Relaxed structures from a DFT study of a Si vacancy near the interface of Si4O5N2 on Si(001)

They can include metastable forms and reference structures, such as a clean host or a free molecule. Learned potentials proposed many of the starting structures, and made any amorphous part.

A periodic cell (H6N22O54Si153, charge -1, net moment 1 μB), relaxed in r2SCAN:
235
Lattice="11.5491 0 0 0 11.5491 0 -0.5436 -0.5228 28.8671" pbc="T T T"
O 10.373 4.545 0.016
Si 8.855 8.062 0.15
O 3.297 11.333 0.34
O 0.386 11.416 0.303
Si 10.301 0.067 0.491
O 5.222 6.026 0.511
Si 4.55 7.496 0.645
Si 5.193 3.282 0.731
Si 2.185 3.529 0.697
Si 4.934 11.258 0.67
Si 2.251 7.518 1.014
Si 1.836 11.349 1.129
Si 9.831 4.388 1.626
Si 9.385 9.697 1.839
Si 5.586 5.202 1.948
O 5.483 8.04 1.861
Si 9.658 1.959 1.964
Si 5.539 1.484 2.091
Si 1.912 5.462 2.059
Si 1.866 1.793 2.277
Si 1.778 9.381 2.335
Si 5.484 9.635 2.305
Si 7.735 5.463 2.972
Si 11.423 5.338 3.223
Si 7.627 1.696 3.262
Si 11.239 9.329 3.36
Si 7.576 9.631 3.377
Si 11.419 1.723 3.512
Si 3.796 5.532 3.474
Si 3.76 1.707 3.614
Si 3.636 9.533 3.73
Si 7.589 7.461 4.501
Si 7.591 3.686 4.6
Si 11.306 7.338 4.629
Si 3.736 7.472 4.844
Si 11.361 11.278 4.763
Si 7.586 11.449 4.805
Si 11.438 3.633 4.852
Si 3.768 3.669 4.891
Si 3.662 11.421 5.032
Si 9.42 7.46 6.041
Si 5.739 3.684 6.137
Si 9.454 3.666 6.116
Si 1.712 7.446 6.068
Si 5.732 7.503 6.072
Si 1.806 3.655 6.215
Si 1.679 11.355 6.224
Si 5.676 11.392 6.21
Si 9.484 11.383 6.174
Si 5.675 1.766 7.538
Si 9.479 1.758 7.53
Si 1.763 5.6 7.541
Si 5.686 5.615 7.5
Si 9.443 5.593 7.495
Si 1.727 9.382 7.473
Si 5.663 9.416 7.491
Si 9.46 9.403 7.451
Si 1.743 1.731 7.566
Si 3.679 9.436 8.811
Si 3.711 1.734 8.868
Si 7.566 1.734 8.916
Si -0.162 1.756 8.924
Si 3.728 5.621 8.871
Si 7.56 5.609 8.917
Si 11.372 5.607 8.894
Si 7.566 9.446 8.875
Si 11.377 9.441 8.854
Si 3.698 3.66 10.223
Si 3.686 7.571 10.236
Si 3.683 11.348 10.226
Si -0.158 3.674 10.27
Si 7.541 3.662 10.254
Si -0.155 7.563 10.251
Si 7.553 7.555 10.265
Si -0.155 11.358 10.272
Si 7.547 11.357 10.287
Si 5.58 -0.18 11.629
Si 9.456 3.633 11.604
Si 1.788 3.65 11.615
Si 5.608 3.671 11.606
Si 1.767 7.551 11.637
Si 5.604 7.644 11.599
Si 9.485 7.595 11.617
Si 1.786 -0.18 11.651
Si 9.479 -0.17 11.659
Si 9.5 5.605 12.837
Si 5.548 5.681 12.841
Si 1.759 1.745 13.042
Si 5.568 1.741 12.998
Si 9.457 1.747 13.046
Si 1.769 5.581 12.952
Si 1.817 9.462 13.065
Si 5.628 9.518 13.1
Si 9.466 9.49 13.069
Si 7.53 5.767 14.037
Si -0.197 5.45 14.257
Si 3.702 5.673 14.31
Si -0.169 1.717 14.443
Si 7.487 1.721 14.375
Si 3.68 1.808 14.438
Si -0.137 9.432 14.406
Si 3.723 9.465 14.526
Si 7.569 9.63 14.512
Si 7.337 3.857 15.29
Si -0.115 7.376 15.547
Si 7.536 7.549 15.581
Si -0.176 -0.219 15.832
Si 3.737 -0.099 15.838
Si -0.253 3.627 15.845
Si 3.617 3.812 15.756
Si 3.735 7.48 15.876
Si 7.625 -0.008 16.072
Si 9.071 3.875 16.76
Si 5.632 4.453 16.806
Si 9.486 7.102 16.787
Si 5.787 6.809 16.945
Si 1.69 6.908 16.964
Si 1.752 0.164 17.07
H 1.742 1.663 17.103
Si 1.711 4.386 17.087
Si 5.583 -0.031 17.34
N 9.271 5.447 17.43
Si 9.688 -0.003 17.509
O 8.307 2.781 17.801
O 1.382 7.89 18.266
O 5.357 10.13 18.257
O 6.043 3.968 18.362
N 9.753 7.657 18.436
N 5.658 1.357 18.466
O 6.285 7.014 18.505
O 9.491 10.266 18.495
O 10.232 1.165 18.577
Si 6.908 2.617 18.632
O 1.985 3.714 18.575
Si 9.673 6.027 18.966
Si 1.837 -0.042 19.422
Si 9.382 8.963 19.449
O 11.109 5.457 19.468
O 3.408 8.695 19.634
Si 4.429 9.963 19.605
N 3.56 -0.08 19.664
Si 1.796 8.399 19.742
Si 4.546 1.343 19.828
Si 7.115 7.103 19.897
N 1.036 1.504 20.001
N 7.79 8.701 20.044
Si 10.855 1.358 20.086
O 7.421 2.349 20.139
Si 1.918 3.053 20.06
N 8.453 5.954 20.145
N 1.182 10.013 20.162
N 3.478 2.539 20.611
O 1.335 7.111 20.708
O 7.569 -0.264 20.845
Si 0.417 5.712 20.828
O 10.355 9.049 20.803
O 10.56 0.015 20.919
H 6.106 6.879 20.933
O 5.421 9.741 20.866
O 10.179 2.527 21.006
O 1.306 4.313 20.99
Si 7.029 9.782 21.115
Si 7.067 1.225 21.275
Si -0.145 10.233 21.253
N 5.383 1.2 21.383
Si 8.967 5.689 21.758
N 10.713 5.881 22.027
H 2.93 0.506 22.119
Si 3.882 1.619 22.109
O 8.588 4.193 22.254
Si 9.263 2.727 22.36
O 8.015 1.687 22.505
O 8.039 6.754 22.572
O 7.36 9.334 22.654
O 0.391 10.502 22.781
O 5.607 7.589 23.403
Si 7.215 7.891 23.384
O 3.924 2.048 23.682
O 10.139 2.577 23.717
Si 10.894 6.239 23.701
H 1.111 4.745 23.869
O 10.754 7.856 23.901
H 6.99 4.395 24.08
Si 0.883 10.993 24.282
O 2.424 -0.038 24.392
N 0.738 5.524 24.397
O 9.565 5.625 24.407
O 3.175 8.22 24.4
Si 4.648 7.594 24.708
O -0.005 0.696 24.848
Si 3.507 1.048 24.943
N 6.947 4.949 24.924
N 7.796 7.738 25.002
Si 10.345 1.774 25.12
O 4.421 6.037 25.178
Si 10.795 8.78 25.242
N 0.775 9.536 25.197
Si 8.247 6.032 25.262
O 9.71 9.96 25.399
O 4.834 0.289 25.492
O 9.026 0.925 25.513
Si 2.114 8.564 25.605
Si 5.54 5.099 25.9
N 5.371 8.565 25.947
O 2.848 1.956 26.104
Si 1.207 5.598 26.063
N 7.214 10.506 26.127
Si 7.067 8.753 26.223
Si 8.824 11.045 26.24
O 10.559 2.83 26.342
O 1.712 7.131 26.268
O 2.328 4.492 26.432
O 10.646 7.767 26.475
N 4.93 3.645 26.601
Si 5.901 -0.051 26.699
O 2.911 9.434 26.7
N 8.745 5.816 26.869
Si 3.269 3.283 26.969
O 6.146 6.009 27.115
N -0.098 5.29 27.164
Si 4.403 9.137 27.226
O 6.488 1.378 27.251
Si 10.24 6.477 27.355
Si 10.918 3.721 27.674
O 7.696 8.396 27.707
O 9.257 -0.392 27.805
Si 6.011 2.871 27.762
N 5.081 10.565 27.926
Si 7.453 5.53 27.979
O 7.254 3.884 28.09
O 4.317 7.933 28.273
O 0.534 2.847 28.368
H 1.058 7.196 28.576
N 3.135 2.947 28.676
O 9.912 7.085 28.828

A periodic cell (H6N22O54Si153, charge -2), relaxed in r2SCAN:
235
Lattice="11.5491 0 0 0 11.5491 0 -0.5436 -0.5228 28.8671" pbc="T T T"
O 10.612 6.523 0.089
O 0.383 -0.005 0.34
O 3.291 11.387 0.357
Si 10.286 0.109 0.621
O 5.166 6.06 0.57
Si 2.179 3.594 0.663
Si 4.528 7.544 0.667
Si 4.931 11.28 0.667
Si 5.21 3.313 0.75
Si 2.216 7.584 1.031
Si 1.829 11.426 1.155
Si 9.587 9.607 1.76
O 5.438 8.075 1.908
Si 5.508 5.235 1.998
Si 5.521 1.511 2.123
Si 9.587 2.107 2.081
Si 1.804 5.523 2.055
Si 9.438 4.631 2.176
Si 1.846 1.878 2.293
Si 5.543 9.677 2.31
Si 1.784 9.456 2.369
Si 7.584 1.716 3.35
Si 7.514 5.488 3.296
Si 11.345 5.469 3.345
Si 7.713 9.658 3.285
Si 11.256 9.482 3.428
Si 3.691 5.571 3.493
Si 3.735 1.757 3.635
Si 11.402 1.827 3.562
Si 3.671 9.601 3.73
Si 7.573 7.567 4.565
Si 11.323 7.477 4.691
Si 7.467 3.646 4.773
Si 3.711 7.53 4.847
Si 7.568 11.418 4.812
Si 11.396 11.383 4.827
Si 3.722 3.711 4.929
Si 11.426 3.718 4.918
Si 3.647 -0.078 5.058
Si 1.712 7.522 6.113
Si 5.698 7.541 6.095
Si 9.42 7.519 6.082
Si 9.42 3.698 6.165
Si 5.663 11.415 6.227
Si 9.473 11.429 6.182
Si 1.782 3.701 6.275
Si 5.642 3.682 6.257
Si 1.689 11.43 6.285
Si 9.425 5.637 7.522
Si 5.655 5.656 7.542
Si 1.723 9.445 7.513
Si 5.637 9.449 7.516
Si 9.45 9.46 7.483
Si 1.744 1.784 7.629
Si 5.623 1.756 7.603
Si 9.455 1.784 7.562
Si 1.759 5.661 7.574
Si 3.665 9.465 8.847
Si 3.689 1.752 8.94
Si 7.541 1.76 8.941
Si 7.542 5.645 8.938
Si 11.358 5.644 8.912
Si 3.709 5.663 8.913
Si 7.548 9.48 8.891
Si 11.365 9.478 8.879
Si 11.367 1.782 8.951
Si -0.17 -0.165 10.294
Si 7.529 -0.166 10.307
Si -0.173 3.705 10.28
Si 3.691 3.694 10.252
Si 7.524 3.691 10.264
Si -0.17 7.594 10.266
Si 3.669 7.604 10.269
Si 7.537 7.589 10.28
Si 3.667 11.361 10.268
Si 1.773 3.671 11.623
Si 5.602 3.698 11.623
Si 9.44 3.656 11.606
Si 9.469 7.618 11.627
Si 5.592 7.669 11.617
Si 1.767 -0.174 11.673
Si 5.569 -0.163 11.653
Si 9.462 -0.153 11.671
Si 1.746 7.57 11.656
Si 9.484 5.622 12.837
Si 5.542 5.702 12.85
Si 1.748 1.762 13.041
Si 5.562 1.764 13.004
Si 9.444 1.769 13.042
Si 1.754 5.594 12.958
Si 1.799 9.472 13.082
Si 5.619 9.534 13.116
Si 9.451 9.506 13.076
Si 7.522 5.783 14.04
Si -0.214 5.447 14.248
Si 3.692 5.682 14.305
Si -0.183 1.722 14.43
Si 7.481 1.734 14.372
Si 3.671 1.824 14.426
Si -0.155 9.433 14.407
Si 3.711 9.473 14.526
Si 7.559 9.639 14.519
Si 7.33 3.867 15.281
Si -0.129 7.371 15.529
Si 7.532 7.559 15.585
Si 3.605 3.817 15.745
Si -0.192 -0.215 15.812
Si 3.727 -0.084 15.815
Si -0.267 3.622 15.837
Si 3.73 7.485 15.867
Si 7.617 0.004 16.062
Si 9.06 3.865 16.753
Si 5.618 4.462 16.786
Si 9.483 7.086 16.774
Si 5.777 6.815 16.938
Si 1.683 6.889 16.926
Si 1.74 0.193 17.029
H 1.727 1.691 17.048
Si 1.699 4.38 17.074
Si 5.57 -0.016 17.312
N 9.273 5.433 17.419
Si 9.675 -0.021 17.486
O 8.292 2.768 17.788
O 1.373 7.864 18.222
O 5.353 10.133 18.206
O 6.03 3.979 18.339
N 5.633 1.368 18.437
N 9.764 7.64 18.41
O 6.276 6.998 18.495
O 9.483 10.238 18.453
O 10.223 1.115 18.571
Si 6.883 2.624 18.61
O 1.976 3.722 18.565
Si 9.676 6.017 18.956
Si 1.829 -0.041 19.364
Si 9.38 8.943 19.415
O 11.11 5.455 19.467
N 3.546 -0.087 19.612
O 3.416 8.682 19.564
Si 4.422 9.961 19.552
Si 1.806 8.387 19.683
Si 4.521 1.339 19.804
Si 7.116 7.093 19.885
N 1.029 1.497 19.963
Si 1.9 3.053 20.048
N 7.785 8.697 19.996
N 1.177 9.998 20.049
Si 10.855 1.316 20.074
O 7.369 2.368 20.121
N 8.458 5.956 20.128
N 3.458 2.53 20.595
O 1.353 7.115 20.668
O 7.554 -0.252 20.763
Si 0.416 5.732 20.828
O 10.364 9.021 20.752
O 5.413 9.741 20.807
O 10.128 2.494 20.919
H 6.102 6.877 20.915
O 10.625 -0.012 20.962
O 1.29 4.312 20.983
Si 7.021 9.791 21.053
Si 7.029 1.218 21.236
Si -0.099 10.168 21.2
N 5.349 1.165 21.351
Si 8.979 5.704 21.752
N 10.718 5.959 22.022
H 2.887 0.489 22.076
Si 3.855 1.59 22.093
O 8.605 4.187 22.181
Si 9.229 2.704 22.283
O 7.966 1.685 22.462
O 8.033 6.775 22.521
O 7.348 9.358 22.586
O 0.558 10.246 22.683
O 5.593 7.599 23.327
Si 7.194 7.913 23.322
O 10.131 2.482 23.589
H 1.198 4.726 23.649
O 3.914 1.998 23.663
Si 10.92 6.181 23.735
H 7.066 4.328 24.198
N 0.852 5.484 24.223
Si 0.97 10.823 24.182
O 9.55 5.512 24.315
O 10.752 7.709 24.275
O 3.193 8.208 24.34
O 2.478 -0.118 24.38
O -0.02 0.495 24.499
Si 4.668 7.592 24.665
Si 3.551 0.986 24.941
Si 10.47 1.631 24.931
N 7.784 7.786 24.91
N 7.009 4.977 24.967
O 4.495 6.043 25.169
Si 8.298 6.087 25.203
N 0.824 9.476 25.22
O 4.902 0.246 25.441
O 9.182 0.89 25.568
Si 2.172 8.511 25.584
Si 10.876 8.721 25.558
O 9.773 9.887 25.667
Si 1.328 5.529 25.891
N 5.353 8.629 25.863
O -0.428 2.66 25.966
Si 5.623 5.143 25.968
O 2.969 1.9 26.135
Si 7.047 8.789 26.145
O 1.802 7.053 26.181
N 7.262 10.53 26.155
O 2.436 4.429 26.305
Si 8.874 11.056 26.374
Si 5.924 -0.044 26.708
N 5.027 3.678 26.657
O 2.925 9.373 26.712
N 8.812 6.138 26.791
N -0.034 5.216 26.85
O 10.866 7.878 26.945
Si 3.367 3.27 26.962
O 6.164 6.123 27.122
Si 4.435 9.13 27.213
O 6.475 1.377 27.27
Si -0.461 3.603 27.291
Si 10.384 6.379 27.425
O 7.451 8.249 27.637
Si 6.111 2.895 27.837
O 9.188 -0.292 27.946
Si 7.522 6.592 27.924
N 5.067 10.579 27.914
O 9.677 3.64 28.008
O 0.588 2.905 28.302
O 7.345 3.795 28.257
O 4.369 7.937 28.277
H 1.037 7.233 28.578
N 3.159 2.996 28.684
Si 8.709 4.753 28.837

A periodic cell (H6N22O54Si153, charge +1, net moment 1 μB), relaxed in r2SCAN:
235
Lattice="11.5491 0 0 0 11.5491 0 -0.5436 -0.5228 28.8671" pbc="T T T"
O 6.626 3.605 0.019
O 10.85 7.144 0.068
O 3.307 11.379 0.324
O 0.382 11.471 0.323
Si 10.287 0.038 0.555
Si 4.955 11.298 0.622
O 5.159 6.053 0.651
Si 4.561 7.558 0.667
Si 2.251 3.612 0.759
Si 5.251 3.437 0.915
Si 9.436 7.235 0.983
Si 2.263 7.61 1.036
Si 1.847 11.408 1.129
O 9.558 3.69 1.532
O 5.539 8.12 1.837
Si 9.611 2.067 2.022
Si 9.547 9.519 1.951
Si 5.531 1.519 2.104
Si 1.835 5.569 2.103
Si 5.44 5.341 2.165
Si 1.875 1.855 2.288
Si 9.451 5.216 2.256
Si 5.541 9.708 2.298
Si 1.813 9.464 2.376
Si 7.586 1.755 3.322
Si 7.451 5.569 3.435
Si 7.633 9.643 3.397
Si 11.423 1.862 3.53
Si 11.428 5.543 3.486
Si 11.333 9.443 3.513
Si 3.758 1.776 3.638
Si 3.646 5.643 3.611
Si 3.689 9.613 3.74
Si 7.544 7.602 4.705
Si 7.609 -0.07 4.827
Si 7.49 3.656 4.806
Si 11.37 7.506 4.836
Si 11.383 11.419 4.819
Si 11.431 3.714 4.95
Si 3.704 7.59 4.932
Si 3.725 3.721 4.957
Si 3.671 -0.06 5.056
Si 9.491 -0.099 6.215
Si 9.432 3.71 6.203
Si 9.427 7.545 6.162
Si 1.741 7.558 6.228
Si 5.675 7.564 6.194
Si 5.682 11.432 6.232
Si 1.699 -0.106 6.27
Si 1.789 3.701 6.304
Si 5.651 3.69 6.276
Si 9.46 9.49 7.534
Si 1.74 1.781 7.643
Si 5.638 1.765 7.618
Si 9.468 1.798 7.596
Si 9.433 5.643 7.568
Si 1.768 5.654 7.62
Si 5.657 5.65 7.586
Si 1.725 9.494 7.566
Si 5.645 9.489 7.563
Si 3.694 1.749 8.945
Si 3.672 9.497 8.885
Si 7.554 9.502 8.931
Si 11.37 9.504 8.927
Si 7.548 1.765 8.964
Si 11.376 1.787 8.98
Si 7.547 5.647 8.973
Si 11.367 5.647 8.951
Si 3.715 5.654 8.954
Si 3.671 -0.169 10.301
Si 7.534 -0.151 10.34
Si -0.168 -0.148 10.335
Si -0.166 3.706 10.31
Si 3.695 3.682 10.273
Si 7.53 3.691 10.288
Si -0.163 7.604 10.293
Si 3.674 7.612 10.284
Si 7.543 7.597 10.302
Si 1.78 3.664 11.645
Si 5.606 3.69 11.639
Si 9.443 3.653 11.628
Si 9.473 7.621 11.647
Si 5.596 7.673 11.632
Si 1.773 -0.165 11.7
Si 5.573 -0.156 11.675
Si 9.463 -0.144 11.701
Si 1.755 7.574 11.674
Si 9.484 5.622 12.849
Si 5.541 5.699 12.854
Si 5.566 1.763 13.023
Si 1.759 5.593 12.968
Si 1.752 1.762 13.068
Si 9.445 1.771 13.067
Si 1.805 9.475 13.097
Si 5.621 9.535 13.128
Si 9.453 9.507 13.093
Si 7.518 5.776 14.047
Si -0.211 5.439 14.251
Si 3.696 5.675 14.31
Si -0.181 1.716 14.446
Si 7.479 1.727 14.387
Si 3.679 1.818 14.442
Si -0.15 9.431 14.415
Si 3.715 9.47 14.537
Si 7.558 9.639 14.528
Si 7.318 3.857 15.287
Si -0.128 7.366 15.525
Si 7.515 7.557 15.585
Si -0.188 -0.222 15.822
Si 3.74 -0.091 15.826
Si -0.268 3.615 15.84
Si 3.61 3.81 15.75
Si 3.725 7.478 15.866
Si 7.619 -0.001 16.07
Si 9.056 3.85 16.745
Si 9.472 7.082 16.749
Si 5.617 4.451 16.804
Si 5.761 6.804 16.934
Si 1.681 6.868 16.917
Si 1.749 0.195 17.023
H 1.734 1.693 17.041
Si 1.7 4.367 17.064
Si 5.579 -0.03 17.326
N 9.259 5.428 17.389
Si 9.672 -0.024 17.486
O 8.299 2.766 17.801
O 1.371 7.828 18.223
O 5.36 10.12 18.226
O 6.034 3.967 18.356
N 9.747 7.63 18.393
N 5.649 1.352 18.456
O 6.235 6.995 18.501
O 9.463 10.237 18.456
O 10.22 1.113 18.574
Si 6.895 2.615 18.625
O 1.981 3.707 18.554
Si 9.664 6.005 18.919
Si 1.837 -0.05 19.35
O 11.094 5.429 19.43
Si 9.364 8.93 19.394
N 3.551 -0.101 19.631
O 3.413 8.665 19.578
Si 4.42 9.944 19.562
Si 1.803 8.37 19.671
Si 4.53 1.325 19.808
Si 7.099 7.078 19.865
N 1.034 1.484 19.963
Si 1.905 3.038 20.031
N 7.777 8.674 19.998
N 1.17 9.983 20.016
Si 10.861 1.308 20.068
O 7.386 2.35 20.14
N 8.439 5.925 20.096
N 3.463 2.525 20.592
O 1.337 7.097 20.672
O 10.352 8.999 20.732
O 7.551 -0.279 20.801
Si 0.413 5.7 20.774
O 5.404 9.716 20.829
O 10.149 2.483 20.945
H 6.121 6.854 20.931
O 10.618 -0.022 20.956
O 1.294 4.304 20.96
Si 7.013 9.764 21.053
Si -0.113 10.15 21.143
Si 7.033 1.201 21.251
N 5.352 1.165 21.373
Si 8.972 5.649 21.689
N 10.704 5.907 21.978
H 2.881 0.498 22.085
Si 3.848 1.599 22.081
O 8.61 4.167 22.226
Si 9.237 2.681 22.289
O 7.985 1.656 22.483
O 8.069 6.684 22.559
O 7.343 9.296 22.589
O 0.558 10.214 22.631
O 5.621 7.499 23.34
Si 7.224 7.847 23.291
O 10.133 2.506 23.627
H 1.626 5.747 23.574
Si 10.884 6.272 23.638
O 3.879 2.008 23.672
O 10.638 7.859 23.948
H 6.95 4.498 24.119
Si 0.973 10.789 24.096
N 0.858 5.678 24.233
O 2.458 -0.145 24.346
O 3.181 8.165 24.317
O -0.03 0.444 24.46
O 9.666 5.566 24.458
Si 4.671 7.59 24.638
Si 3.535 0.942 24.886
Si 10.52 1.611 24.901
N 7.819 7.749 24.902
N 7.004 5.002 24.995
N 0.831 9.425 25.135
Si 8.328 6.072 25.241
O 4.862 0.139 25.339
O 4.466 6.072 25.256
Si 10.833 8.739 25.304
O 9.779 9.925 25.535
Si 2.192 8.531 25.572
O 9.248 0.948 25.653
N 5.359 8.621 25.824
O -0.255 2.599 25.946
Si 1.282 5.688 25.876
Si 5.62 5.182 25.994
Si 7.054 8.802 26.041
N 7.278 10.521 26.03
O 2.994 1.8 26.175
O 1.973 7.058 26.297
Si 8.884 11.047 26.3
O 2.04 4.161 26.427
N 4.945 3.679 26.504
Si 5.896 -0.137 26.577
O 10.837 7.765 26.592
O 2.947 9.419 26.669
N -0.052 5.241 26.846
N 8.761 6.026 26.887
Si 3.39 3.158 26.991
Si 0.379 3.617 26.974
O 6.424 1.303 27.066
Si 4.443 9.109 27.188
Si 6.34 2.898 27.304
O 6.192 5.964 27.31
Si 10.343 6.406 27.336
O 7.426 8.285 27.545
O 9.165 -0.441 27.896
Si 7.535 6.682 27.919
N 5.098 10.55 27.869
O 4.365 7.881 28.212
O 0.571 2.967 28.407
H 1.138 7.269 28.562
N 3.248 3.011 28.714

A periodic cell (H6N22O54Si153, charge +2), relaxed in r2SCAN:
235
Lattice="11.5491 0 0 0 11.5491 0 -0.5436 -0.5228 28.8671" pbc="T T T"
O 10.567 7.055 0.35
O 0.391 11.416 0.253
O 3.316 11.38 0.278
Si 10.303 11.482 0.475
O 5.1 6.09 0.563
Si 4.524 7.603 0.603
Si 4.961 11.325 0.557
Si 2.352 3.569 0.673
Si 5.36 3.489 0.881
Si 2.24 7.622 0.998
Si 1.855 11.39 1.07
Si 9.102 7.328 1.151
Si 10.083 4.182 1.528
O 5.53 8.146 1.77
Si 5.615 1.543 2.029
Si 9.67 1.824 1.985
Si 5.587 5.444 2.045
Si 2.011 5.53 2.014
Si 9.505 9.59 1.954
Si 1.918 1.838 2.225
Si 5.538 9.734 2.24
Si 1.819 9.467 2.343
Si 7.775 5.834 2.948
Si -0.017 5.379 3.209
Si 7.655 1.79 3.278
Si 7.612 9.753 3.374
Si -0.063 1.781 3.499
Si 3.802 5.65 3.549
Si 11.337 9.419 3.461
Si 3.82 1.785 3.562
Si 3.705 9.625 3.695
Si 7.704 3.842 4.541
Si 11.363 7.396 4.649
Si 7.598 7.662 4.596
Si 7.626 0.008 4.831
Si -0.038 3.691 4.846
Si 11.429 11.363 4.812
Si 3.827 3.733 4.88
Si 3.752 7.594 4.868
Si 3.723 -0.041 5.002
Si 5.815 3.788 6.1
Si 9.519 3.753 6.102
Si 1.749 7.514 6.101
Si 9.476 7.542 6.063
Si 5.733 7.583 6.114
Si 1.757 -0.108 6.233
Si 5.713 -0.075 6.212
Si 9.531 -0.084 6.186
Si 1.875 3.712 6.216
Si 9.518 1.839 7.531
Si 5.736 1.86 7.518
Si 1.813 5.653 7.55
Si 5.722 5.68 7.513
Si 9.485 5.663 7.504
Si 1.762 9.46 7.482
Si 5.702 9.506 7.508
Si 9.511 9.484 7.474
Si 1.797 1.803 7.581
Si 3.715 9.489 8.818
Si -0.12 1.822 8.923
Si 3.771 1.809 8.864
Si 7.608 1.8 8.915
Si -0.132 5.664 8.897
Si 3.767 5.668 8.885
Si 7.6 5.664 8.921
Si -0.127 9.511 8.87
Si 7.607 9.508 8.884
Si 3.733 -0.141 10.215
Si 3.738 3.712 10.235
Si 3.72 7.619 10.238
Si -0.121 -0.127 10.274
Si 7.586 -0.13 10.288
Si -0.123 3.73 10.272
Si 7.575 3.717 10.258
Si -0.117 7.616 10.25
Si 7.588 7.607 10.266
Si 1.827 -0.136 11.64
Si 5.619 -0.14 11.631
Si 1.821 3.691 11.615
Si 5.644 3.711 11.614
Si 9.489 3.675 11.603
Si 1.8 7.589 11.638
Si 9.519 7.637 11.615
Si 5.638 7.682 11.601
Si 9.513 -0.125 11.66
Si 9.527 5.644 12.832
Si 5.573 5.716 12.844
Si 1.792 1.781 13.034
Si 5.598 1.778 13.001
Si 9.486 1.787 13.042
Si 1.796 5.617 12.951
Si 1.848 9.501 13.057
Si 9.495 9.527 13.062
Si 5.658 9.551 13.098
Si 7.558 5.792 14.034
Si -0.172 5.472 14.249
Si 3.723 5.696 14.31
Si -0.141 1.734 14.429
Si 7.516 1.742 14.372
Si 3.706 1.833 14.434
Si -0.111 9.458 14.397
Si 3.749 9.489 14.518
Si 7.597 9.649 14.507
Si 7.355 3.876 15.281
Si -0.093 7.398 15.535
Si 7.557 7.567 15.577
Si -0.161 -0.2 15.819
Si 3.751 -0.08 15.827
Si -0.234 3.638 15.828
Si 3.632 3.829 15.752
Si 3.749 7.502 15.872
Si 7.639 0.007 16.064
Si 9.088 3.87 16.754
Si 5.649 4.46 16.801
Si 9.507 7.098 16.773
Si 5.797 6.818 16.929
Si 1.702 6.91 16.958
Si 1.764 0.177 17.058
H 1.762 1.677 17.093
Si 1.72 4.394 17.082
Si 5.591 -0.028 17.332
N 9.312 5.441 17.414
Si 9.693 -0.006 17.496
O 8.319 2.78 17.792
O 5.362 10.126 18.235
O 1.376 7.851 18.276
O 6.061 3.968 18.351
N 9.765 7.649 18.417
N 5.664 1.357 18.456
O 6.288 6.999 18.49
O 9.486 10.255 18.468
O 10.232 1.148 18.572
Si 6.92 2.614 18.628
O 1.965 3.73 18.575
Si 9.695 6.024 18.955
Si 1.838 -0.049 19.407
Si 9.377 8.953 19.42
O 11.111 5.461 19.507
N 3.561 -0.088 19.64
O 3.408 8.682 19.608
Si 4.425 9.953 19.578
Si 1.8 8.383 19.74
Si 4.542 1.338 19.809
Si 7.124 7.085 19.873
N 1.035 1.494 19.989
N 7.788 8.685 20.017
Si 10.859 1.332 20.078
O 7.424 2.325 20.134
Si 1.904 3.052 20.052
N 8.467 5.939 20.126
N 1.183 10 20.138
N 3.465 2.53 20.589
O 1.332 7.113 20.736
O 10.346 9.018 20.774
O 5.409 9.722 20.845
O 7.558 -0.29 20.854
O 10.575 -0.007 20.926
Si 0.423 5.711 20.864
H 6.124 6.859 20.919
O 10.175 2.494 20.998
O 1.302 4.302 21.009
Si 7.014 9.754 21.087
Si -0.15 10.191 21.218
Si 7.048 1.202 21.267
N 5.365 1.195 21.378
Si 8.974 5.635 21.728
H 2.921 0.47 22.089
Si 3.846 1.607 22.073
N 10.705 5.868 22.083
O 8.595 4.149 22.241
Si 9.248 2.677 22.337
O 7.992 1.653 22.507
O 8.026 6.642 22.584
O 7.323 9.252 22.622
O 0.366 10.36 22.766
O 5.546 7.49 23.303
Si 7.161 7.791 23.295
O 3.804 2.056 23.653
O 10.113 2.515 23.708
Si 10.866 6.086 23.783
H 1.172 4.644 23.852
Si 0.825 10.88 24.247
H 7.006 4.32 24.296
O 10.715 7.637 24.265
O 3.072 8.128 24.322
O 2.349 -0.098 24.367
N 0.732 5.364 24.411
O 9.544 5.44 24.507
Si 4.577 7.587 24.59
O -0.061 0.578 24.794
Si 3.421 1.006 24.866
N 7.706 7.645 24.932
Si 10.35 1.689 25.075
N 7.021 4.826 25.176
O 4.471 6.068 25.221
N 0.729 9.472 25.233
O 4.775 0.213 25.304
Si 8.29 6.012 25.34
Si 10.798 8.681 25.503
O 9.682 9.84 25.511
O 9.038 0.877 25.575
Si 2.068 8.496 25.567
N 5.266 8.64 25.762
Si 5.563 5.178 25.998
Si 6.956 8.752 26.023
N 7.199 10.463 25.976
O 2.884 1.883 26.137
Si 1.187 5.536 26.054
O 1.666 7.071 26.246
Si 8.802 10.978 26.248
O 10.691 2.724 26.291
N 4.892 3.638 26.433
Si 5.84 -0.17 26.465
O 2.341 4.471 26.479
O 2.856 9.376 26.664
O 6.491 1.293 26.91
O 10.691 7.885 26.929
Si 3.257 3.239 26.962
N 8.699 6.058 27
N -0.14 5.248 27.144
Si 4.367 9.135 27.125
Si 6.034 2.75 27.24
O 6.102 5.935 27.333
Si -0.502 3.622 27.588
Si 10.257 6.448 27.579
O 7.285 8.287 27.557
O 9.124 -0.493 27.849
N 5.046 10.589 27.788
Si 7.41 6.698 27.953
O 4.362 7.926 28.169
O 0.781 2.897 28.266
H 1.033 7.276 28.562
N 3.372 2.976 28.691
O 6.225 3.101 28.762
O 9.904 3.686 28.78
